Relaxed point defects in MgCd4O5 (R-3m)

Each is one defect in a periodic cell, named by the atoms that it adds and removes. Nearby atoms may have rearranged, and its site needn't be the most stable one. Unless it was free, the lattice is the bulk crystal's, which may come from another functional.

O in place of one Mg atom (Cd128Mg31O161, charge -1, atomic moments summing to 0.9 μB), loosely relaxed in r2SCAN+rVV10:
320
Lattice="-12.9362 0 0 -6.4681 -11.2031 0 -6.4681 3.7344 26.8817" pbc="T T T"
Mg -12.944 -9.329 1.146
Mg -9.708 -9.322 1.143
Mg -4.915 -6.746 1.06
Mg -14.58 -6.534 1.139
Mg -11.319 -6.527 1.148
Mg -12.899 -3.721 1.145
Mg -3.045 -3.607 1.062
Mg -16.165 -9.369 1.153
Mg -6.493 -9.379 1.163
Mg -8.06 -6.529 1.161
Mg -9.662 -3.725 1.157
Mg -8.077 -0.955 1.163
Mg -11.314 -0.935 1.164
Mg -4.862 -0.902 1.16
Mg -1.594 -0.887 1.159
O -4.843 -3.938 1.888
O -14.579 -10.234 2.248
O -16.163 -7.524 2.247
O -17.791 -10.293 2.279
O -8.08 -10.281 2.272
O -11.298 -10.218 2.25
O -6.5 -7.572 2.271
O -12.953 -7.452 2.262
O -9.723 -7.497 2.256
O -11.372 -4.66 2.253
O -14.58 -4.648 2.253
O -12.93 -1.864 2.276
O -9.715 -1.861 2.278
O -3.189 -1.8 2.254
O -4.903 -5.247 2.39
O -8.266 -4.78 2.356
O -6.457 -1.609 2.361
Cd -8.01 -2.829 3.56
Cd -17.798 -8.403 3.696
Cd -14.563 -8.406 3.689
Cd -11.328 -8.39 3.692
Cd -8.11 -8.413 3.703
Cd -16.097 -5.652 3.745
Cd -12.944 -5.591 3.686
Cd -9.78 -5.621 3.727
Cd -6.636 -5.625 3.722
Cd -14.557 -2.781 3.695
Cd -11.302 -2.803 3.7
Cd -4.899 -2.649 3.72
Cd -12.933 -0.001 3.71
Cd -9.69 -0.012 3.701
Cd -3.24 0.032 3.698
Cd -6.487 0.094 3.736
O -16.211 -3.723 5.033
O -19.414 -9.34 5.111
O -16.175 -9.333 5.101
O -12.944 -9.306 5.12
O -9.716 -9.329 5.112
O -17.803 -6.538 5.089
O -14.54 -6.538 5.119
O -11.346 -6.536 5.116
O -12.954 -3.734 5.095
O -9.7 -3.723 5.104
O -6.462 -3.727 5.062
O -14.563 -0.929 5.106
O -11.328 -0.933 5.105
O -8.095 -0.939 5.107
O -4.838 -0.888 5.15
O -8.121 -6.566 5.156
Cd -17.792 -10.271 6.486
Cd -14.566 -10.272 6.491
Cd -11.324 -10.25 6.513
Cd -8.092 -10.267 6.493
Cd -16.188 -7.475 6.49
Cd -12.945 -7.46 6.51
Cd -9.722 -7.472 6.512
Cd -6.473 -7.474 6.494
Cd -14.566 -4.652 6.482
Cd -11.324 -4.655 6.487
Cd -8.098 -4.652 6.477
Cd -4.865 -4.665 6.452
Cd -12.939 -1.863 6.484
Cd -9.701 -1.869 6.471
Cd -6.489 -1.862 6.477
Cd -3.237 -1.864 6.488
O -17.796 -8.402 7.894
O -14.567 -8.4 7.891
O -11.332 -8.395 7.909
O -8.093 -8.405 7.903
O -16.179 -5.592 7.866
O -12.946 -5.588 7.89
O -9.714 -5.595 7.895
O -6.477 -5.592 7.875
O -14.565 -2.799 7.878
O -11.329 -2.795 7.888
O -8.089 -2.8 7.89
O -4.861 -2.801 7.868
O -12.943 0.001 7.891
O -9.712 0.001 7.891
O -6.478 0.006 7.894
O -3.237 0.005 7.901
Cd -19.412 -9.337 9.276
Cd -16.18 -9.336 9.275
Cd -12.95 -9.334 9.28
Cd -9.708 -9.333 9.284
Cd -17.797 -6.527 9.262
Cd -14.565 -6.528 9.267
Cd -11.328 -6.523 9.28
Cd -8.092 -6.528 9.267
Cd -16.184 -3.731 9.261
Cd -12.944 -3.727 9.271
Cd -9.711 -3.728 9.27
Cd -6.474 -3.732 9.264
Cd -14.559 -0.93 9.273
Cd -11.325 -0.931 9.27
Cd -8.094 -0.931 9.271
Cd -4.861 -0.934 9.267
O -19.411 -7.463 10.663
O -16.18 -7.462 10.661
O -12.947 -7.463 10.667
O -9.71 -7.463 10.67
O -17.794 -4.665 10.659
O -14.564 -4.663 10.66
O -11.328 -4.661 10.67
O -8.092 -4.664 10.665
O -16.179 -1.867 10.661
O -12.945 -1.864 10.665
O -9.709 -1.864 10.667
O -6.474 -1.865 10.663
O -14.559 0.935 10.675
O -11.327 0.936 10.67
O -8.094 0.936 10.671
O -4.86 0.935 10.67
Cd -19.411 -5.598 12.049
Cd -16.178 -5.598 12.048
Cd -17.794 -2.799 12.049
Cd -14.562 -2.798 12.05
Cd -21.027 -8.398 12.053
Cd -17.795 -8.398 12.05
Cd -14.562 -8.397 12.052
Cd -11.328 -8.399 12.053
Cd -12.946 -5.596 12.051
Cd -9.708 -5.597 12.053
Cd -11.326 -2.796 12.053
Cd -8.092 -2.799 12.05
Cd -16.178 0.001 12.052
Cd -12.943 0.002 12.055
Cd -9.71 0.002 12.054
Cd -6.475 0.001 12.053
O -19.41 -9.333 13.443
O -16.177 -9.332 13.442
O -12.944 -9.334 13.442
O -9.708 -9.333 13.443
O -17.793 -6.532 13.439
O -14.56 -6.532 13.44
O -11.327 -6.531 13.442
O -8.09 -6.532 13.442
O -16.177 -3.733 13.439
O -12.944 -3.731 13.441
O -9.708 -3.732 13.442
O -6.473 -3.732 13.44
O -14.56 -0.933 13.442
O -11.325 -0.932 13.444
O -8.091 -0.932 13.442
O -4.856 -0.933 13.441
Cd -19.409 -7.467 14.83
Cd -16.175 -7.467 14.829
Cd -12.941 -7.467 14.83
Cd -9.707 -7.467 14.83
Cd -17.792 -4.667 14.829
Cd -14.558 -4.666 14.83
Cd -11.325 -4.666 14.83
Cd -8.09 -4.666 14.829
Cd -16.174 -1.866 14.83
Cd -12.942 -1.866 14.831
Cd -9.707 -1.866 14.831
Cd -6.472 -1.866 14.829
Cd -14.558 0.935 14.83
Cd -11.324 0.936 14.831
Cd -8.09 0.935 14.83
Cd -4.856 0.935 14.83
O -21.024 -8.402 16.217
O -17.791 -8.402 16.217
O -14.557 -8.402 16.216
O -11.322 -8.401 16.217
O -19.408 -5.602 16.215
O -16.174 -5.601 16.215
O -12.94 -5.6 16.216
O -9.705 -5.6 16.216
O -17.79 -2.799 16.215
O -14.556 -2.799 16.216
O -11.323 -2.799 16.216
O -8.089 -2.799 16.215
O -16.173 0.001 16.217
O -12.94 0.001 16.218
O -9.707 0.002 16.216
O -6.472 0.001 16.216
Cd -21.023 -6.536 17.609
Cd -17.791 -6.537 17.608
Cd -14.556 -6.535 17.608
Cd -11.321 -6.534 17.609
Cd -19.408 -3.733 17.605
Cd -16.172 -3.732 17.608
Cd -12.939 -3.732 17.61
Cd -9.706 -3.732 17.609
Cd -17.788 -0.932 17.609
Cd -14.554 -0.932 17.611
Cd -11.323 -0.932 17.611
Cd -8.09 -0.933 17.609
Cd -16.171 1.867 17.611
Cd -12.939 1.867 17.612
Cd -9.706 1.867 17.611
Cd -6.47 1.867 17.609
O -22.638 -7.469 18.992
O -19.407 -7.474 18.994
O -16.175 -7.469 18.991
O -12.938 -7.469 18.991
O -21.023 -4.666 18.986
O -17.793 -4.667 18.984
O -14.556 -4.665 18.99
O -11.321 -4.665 18.991
O -19.408 -1.867 18.986
O -16.168 -1.864 18.991
O -12.938 -1.865 18.996
O -9.709 -1.864 18.994
O -17.787 0.933 18.992
O -14.553 0.933 18.997
O -11.322 0.933 18.997
O -8.09 0.933 18.992
Cd -22.639 -5.6 20.386
Cd -19.408 -5.602 20.385
Cd -16.177 -5.599 20.381
Cd -12.938 -5.598 20.384
Cd -21.026 -2.799 20.387
Cd -17.79 -2.798 20.383
Cd -14.553 -2.794 20.397
Cd -11.323 -2.795 20.399
Cd -19.407 -0.001 20.386
Cd -16.165 -0.001 20.398
Cd -12.937 0 20.404
Cd -9.711 -0.001 20.399
Cd -17.785 2.799 20.388
Cd -14.55 2.795 20.399
Cd -11.326 2.794 20.398
Cd -8.09 2.799 20.385
O -21.02 -6.537 21.765
O -17.796 -6.534 21.765
O -14.556 -6.535 21.763
O -11.321 -6.536 21.769
O -19.406 -3.733 21.766
O -16.179 -3.729 21.761
O -12.939 -3.731 21.772
O -9.7 -3.731 21.767
O -17.787 -0.935 21.763
O -14.543 -0.929 21.794
O -11.33 -0.927 21.797
O -8.088 -0.937 21.769
O -16.167 1.865 21.774
O -12.935 1.853 21.8
O -9.708 1.866 21.776
O -6.469 1.869 21.77
Cd -22.637 -7.473 23.168
Cd -19.405 -7.48 23.186
Cd -16.175 -7.462 23.153
Cd -12.937 -7.466 23.166
Cd -21.02 -4.672 23.161
Cd -17.792 -4.662 23.165
Cd -14.564 -4.67 23.153
Cd -11.32 -4.674 23.163
Cd -19.399 -1.866 23.161
Cd -16.163 -1.859 23.188
Cd -12.936 -1.867 23.217
Cd -9.715 -1.86 23.19
Cd -17.786 0.934 23.166
Cd -14.55 0.924 23.216
Cd -11.322 0.923 23.224
Cd -8.081 0.935 23.162
O -22.63 -5.608 24.586
O -19.405 -5.599 24.589
O -16.186 -5.6 24.58
O -12.948 -5.615 24.592
O -21.012 -2.805 24.588
O -17.796 -2.798 24.596
O -14.572 -2.833 24.573
O -11.3 -2.842 24.581
O -19.4 -0.001 24.588
O -16.197 0.004 24.581
O -9.661 0.012 24.593
O -17.796 2.808 24.6
O -14.56 2.817 24.584
O -11.3 2.815 24.591
O -8.076 2.818 24.592
O -12.931 -0.012 24.693
Mg -24.252 -6.54 25.716
Mg -21.02 -6.545 25.708
Mg -17.793 -6.53 25.703
Mg -14.571 -6.52 25.707
Mg -12.98 -3.782 25.679
Mg -22.621 -3.747 25.681
Mg -19.401 -3.733 25.707
Mg -16.17 -3.725 25.706
Mg -21.001 -0.949 25.675
Mg -17.771 -0.923 25.707
Mg -19.39 1.873 25.713
Mg -16.191 1.877 25.719
Mg -9.65 1.935 25.671
Mg -12.982 1.8 25.834
Mg -14.475 -0.897 25.861
Mg -11.391 -0.935 25.869
O -21.017 -4.661 26.848
O -12.933 -2.101 26.814
O -14.709 1.028 26.826
O -11.168 1.075 26.769
O -19.404 -7.454 26.859
O -22.656 -7.449 26.87
O -16.155 -7.432 26.856
O -24.245 -4.741 26.856
O -17.803 -4.653 26.854
O -14.584 -4.71 26.856
O -19.413 -1.86 26.859
O -16.171 -1.864 26.864
O -9.698 -1.86 26.866
O -17.815 0.944 26.869
O -20.961 0.968 26.854
O -6.472 3.735 26.878

O in place of one Cd atom (Cd127Mg32O161, charge -2), loosely relaxed in r2SCAN+rVV10:
320
Lattice="-12.9362 0 0 -6.4681 -11.2031 0 -6.4681 3.7344 26.8817" pbc="T T T"
Mg -16.173 -9.332 1.161
Mg -12.937 -9.331 1.16
Mg -9.701 -9.332 1.161
Mg -6.469 -9.332 1.163
Mg -14.555 -6.528 1.16
Mg -11.319 -6.528 1.16
Mg -8.083 -6.528 1.16
Mg -4.854 -6.528 1.161
Mg -12.937 -3.728 1.164
Mg -9.702 -3.728 1.163
Mg -6.469 -3.731 1.161
Mg -3.235 -3.728 1.163
Mg -11.32 -0.929 1.163
Mg -8.087 -0.931 1.16
Mg -4.85 -0.931 1.16
Mg -1.617 -0.929 1.164
O -17.786 -10.263 2.249
O -14.553 -10.262 2.25
O -11.319 -10.262 2.25
O -8.087 -10.263 2.25
O -16.171 -7.46 2.249
O -9.702 -7.46 2.249
O -6.468 -7.457 2.247
O -8.082 -4.663 2.25
O -9.7 -1.862 2.25
O -6.468 -1.864 2.246
O -12.936 -7.46 2.252
O -14.554 -4.662 2.253
O -11.318 -4.662 2.253
O -4.854 -4.662 2.25
O -12.936 -1.862 2.251
O -3.235 -1.862 2.25
Cd -17.786 -8.39 3.696
Cd -14.554 -8.392 3.692
Cd -11.317 -8.392 3.693
Cd -8.085 -8.389 3.696
Cd -16.173 -5.595 3.698
Cd -12.936 -5.593 3.7
Cd -9.697 -5.595 3.698
Cd -6.468 -5.594 3.707
Cd -14.552 -2.793 3.703
Cd -11.318 -2.793 3.702
Cd -8.079 -2.797 3.699
Cd -4.855 -2.796 3.698
Cd -12.935 0.005 3.702
Cd -9.701 0.006 3.698
Cd -6.467 0.005 3.69
Cd -3.234 0.006 3.699
O -19.403 -9.314 5.045
O -16.162 -9.322 5.066
O -12.935 -9.322 5.062
O -9.708 -9.321 5.066
O -17.786 -6.522 5.077
O -14.554 -6.528 5.074
O -11.316 -6.528 5.074
O -8.085 -6.523 5.077
O -16.18 -3.734 5.064
O -12.935 -3.73 5.071
O -9.69 -3.734 5.063
O -6.467 -3.729 5.083
O -14.556 -0.927 5.064
O -11.314 -0.927 5.063
O -8.073 -0.928 5.063
O -4.86 -0.927 5.064
Cd -14.535 -10.256 6.469
Cd -11.334 -10.256 6.47
Cd -17.781 -10.241 6.466
Cd -8.088 -10.241 6.467
Cd -16.17 -7.457 6.489
Cd -12.935 -7.463 6.476
Cd -9.699 -7.456 6.489
Cd -6.467 -7.466 6.496
Cd -14.559 -4.664 6.476
Cd -11.31 -4.663 6.476
Cd -8.085 -4.662 6.499
Cd -4.848 -4.662 6.499
Cd -12.934 -1.854 6.502
Cd -9.691 -1.866 6.468
Cd -6.467 -1.86 6.494
Cd -3.243 -1.866 6.469
O -17.786 -8.38 7.846
O -8.083 -8.38 7.847
O -12.934 -5.628 7.85
O -14.576 -2.81 7.817
O -11.293 -2.81 7.817
O -9.651 0.014 7.803
O -3.281 0.014 7.804
O -12.935 0.053 7.775
O -14.536 -8.387 7.858
O -11.333 -8.387 7.857
O -16.163 -5.595 7.877
O -9.705 -5.595 7.877
O -6.467 -5.593 7.866
O -8.083 -2.793 7.867
O -4.851 -2.793 7.867
O -6.466 0.01 7.864
Cd -16.122 -9.287 9.247
Cd -9.748 -9.288 9.246
Cd -12.935 -3.812 9.212
Cd -14.652 -0.828 9.206
Cd -11.216 -0.827 9.205
Cd -19.402 -9.395 9.323
Cd -12.934 -9.336 9.287
Cd -17.788 -6.547 9.281
Cd -14.555 -6.522 9.29
Cd -11.314 -6.522 9.29
Cd -8.081 -6.547 9.281
Cd -16.151 -3.716 9.281
Cd -9.719 -3.715 9.281
Cd -6.467 -3.737 9.271
Cd -8.077 -0.922 9.283
Cd -4.854 -0.922 9.283
O -12.933 -1.807 10.065
O -14.673 1.016 10.536
O -11.196 1.015 10.537
O -19.403 -7.467 10.646
O -17.786 -4.663 10.647
O -8.084 -4.663 10.647
O -16.171 -1.869 10.649
O -9.697 -1.867 10.65
O -6.466 -1.88 10.642
O -12.934 -7.457 10.659
O -16.159 -7.437 10.671
O -9.71 -7.438 10.67
O -14.539 -4.632 10.678
O -11.331 -4.632 10.678
O -8.076 0.925 10.665
O -4.856 0.925 10.665
O -12.937 -1.487 11.511
Cd -20.963 -8.503 12.047
Cd -17.843 -8.503 12.047
Cd -19.404 -5.622 12.045
Cd -17.784 -2.792 12.047
Cd -8.086 -2.792 12.047
Cd -6.466 0.003 12.049
Cd -14.565 -8.419 12.052
Cd -11.303 -8.421 12.052
Cd -16.174 -5.613 12.052
Cd -12.935 -5.589 12.068
Cd -9.697 -5.613 12.052
Cd -14.592 -2.78 12.144
Cd -11.28 -2.778 12.145
Cd -16.012 -0.02 12.056
Cd -9.856 -0.018 12.056
O -17.782 -6.546 13.432
O -8.089 -6.545 13.432
O -19.404 -3.745 13.446
O -8.072 -0.932 13.424
O -4.861 -0.932 13.425
O -9.696 1.866 13.444
O -3.237 1.865 13.445
O -12.935 -9.331 13.461
O -19.404 -9.243 13.538
O -14.553 -6.547 13.456
O -11.318 -6.548 13.457
O -16.199 -3.773 13.455
O -12.936 -3.793 13.52
O -9.674 -3.773 13.454
O -14.701 -0.986 13.64
O -11.169 -0.985 13.64
Cd -16.182 -7.486 14.827
Cd -12.936 -7.474 14.836
Cd -9.689 -7.486 14.827
Cd -17.795 -4.692 14.832
Cd -8.078 -4.69 14.832
Cd -6.467 -1.866 14.817
Cd -12.936 -1.826 14.772
Cd -14.518 0.913 14.803
Cd -11.353 0.914 14.803
Cd -8.103 0.918 14.823
Cd -4.833 0.918 14.823
Cd -19.404 -7.457 14.854
Cd -14.558 -4.675 14.861
Cd -11.315 -4.675 14.861
Cd -16.227 -1.893 14.901
Cd -9.644 -1.893 14.901
O -14.552 -8.407 16.237
O -11.32 -8.406 16.237
O -16.178 -5.613 16.244
O -9.695 -5.613 16.244
O -6.468 -0.009 16.232
O -21.034 -8.41 16.258
O -17.775 -8.41 16.257
O -19.405 -5.609 16.251
O -12.936 -5.627 16.265
O -17.809 -2.822 16.253
O -14.551 -2.826 16.275
O -11.322 -2.825 16.274
O -8.065 -2.821 16.253
O -16.196 0.014 16.285
O -12.936 -0.006 16.277
O -9.677 0.014 16.286
Cd -21.025 -6.549 17.62
Cd -17.784 -6.548 17.621
Cd -14.555 -6.547 17.617
Cd -11.318 -6.547 17.617
Cd -19.405 -3.746 17.628
Cd -16.168 -3.745 17.626
Cd -12.937 -3.737 17.617
Cd -9.705 -3.745 17.626
Cd -17.795 -0.933 17.625
Cd -14.555 -0.94 17.605
Cd -11.319 -0.939 17.605
Cd -8.078 -0.932 17.626
Cd -16.173 1.864 17.618
Cd -12.937 1.859 17.61
Cd -9.7 1.864 17.618
Cd -6.468 1.861 17.604
O -22.642 -7.471 19.031
O -19.405 -7.472 19.026
O -16.168 -7.472 19.031
O -12.937 -7.478 19.027
O -21.022 -4.676 19.026
O -17.788 -4.675 19.027
O -14.555 -4.679 19.034
O -11.319 -4.68 19.035
O -19.405 -1.873 19.027
O -16.176 -1.873 19.029
O -12.937 -1.87 19.035
O -9.698 -1.873 19.029
O -17.797 0.934 19.034
O -14.555 0.93 19.034
O -11.319 0.931 19.034
O -8.076 0.935 19.035
Cd -22.64 -5.607 20.403
Cd -19.405 -5.607 20.401
Cd -16.17 -5.606 20.403
Cd -12.937 -5.607 20.399
Cd -21.023 -2.804 20.401
Cd -17.787 -2.803 20.401
Cd -14.553 -2.802 20.396
Cd -11.322 -2.803 20.396
Cd -19.405 -0.001 20.404
Cd -16.171 -0.002 20.396
Cd -12.937 -0.003 20.396
Cd -9.703 -0.002 20.395
Cd -17.79 2.797 20.401
Cd -14.555 2.795 20.399
Cd -11.32 2.795 20.399
Cd -8.083 2.798 20.402
O -21.022 -6.537 21.804
O -17.789 -6.537 21.804
O -14.554 -6.538 21.808
O -11.321 -6.538 21.808
O -19.406 -3.736 21.802
O -16.172 -3.736 21.805
O -12.938 -3.737 21.806
O -9.703 -3.736 21.805
O -17.789 -0.935 21.805
O -14.556 -0.936 21.806
O -11.318 -0.935 21.805
O -8.086 -0.936 21.805
O -16.172 1.866 21.806
O -12.937 1.867 21.807
O -9.702 1.866 21.806
O -6.469 1.867 21.813
Cd -22.64 -7.47 23.182
Cd -19.406 -7.47 23.182
Cd -16.171 -7.47 23.182
Cd -12.938 -7.469 23.185
Cd -21.023 -4.669 23.182
Cd -17.789 -4.669 23.181
Cd -14.555 -4.669 23.182
Cd -11.322 -4.668 23.181
Cd -19.406 -1.867 23.182
Cd -16.172 -1.867 23.181
Cd -12.938 -1.867 23.179
Cd -9.704 -1.867 23.181
Cd -17.788 0.933 23.183
Cd -14.555 0.933 23.179
Cd -11.321 0.932 23.18
Cd -8.087 0.933 23.182
O -22.64 -5.601 24.622
O -19.406 -5.601 24.622
O -16.173 -5.601 24.623
O -12.938 -5.601 24.624
O -21.023 -2.8 24.622
O -17.79 -2.8 24.622
O -14.556 -2.8 24.622
O -11.321 -2.8 24.622
O -19.407 0 24.624
O -16.173 0.001 24.622
O -12.939 0.001 24.621
O -9.704 0.001 24.622
O -17.789 2.801 24.625
O -14.555 2.802 24.622
O -11.321 2.802 24.622
O -8.088 2.802 24.625
Mg -24.257 -6.533 25.721
Mg -21.023 -6.534 25.721
Mg -17.789 -6.534 25.72
Mg -14.554 -6.533 25.722
Mg -22.64 -3.732 25.721
Mg -19.406 -3.732 25.72
Mg -16.172 -3.732 25.72
Mg -12.938 -3.732 25.72
Mg -21.023 -0.93 25.721
Mg -17.789 -0.93 25.722
Mg -14.555 -0.931 25.719
Mg -11.32 -0.931 25.72
Mg -19.406 1.869 25.722
Mg -16.172 1.869 25.72
Mg -12.938 1.869 25.719
Mg -9.703 1.869 25.72
O -22.638 -7.465 26.877
O -19.405 -7.465 26.876
O -16.173 -7.465 26.877
O -12.937 -7.465 26.878
O -21.022 -4.663 26.877
O -17.789 -4.664 26.877
O -14.555 -4.664 26.877
O -11.32 -4.664 26.877
O -19.406 -1.863 26.878
O -16.172 -1.863 26.877
O -12.938 -1.862 26.874
O -9.703 -1.863 26.877
O -17.789 0.937 26.878
O -14.555 0.937 26.875
O -11.32 0.937 26.875
O -8.086 0.937 26.878
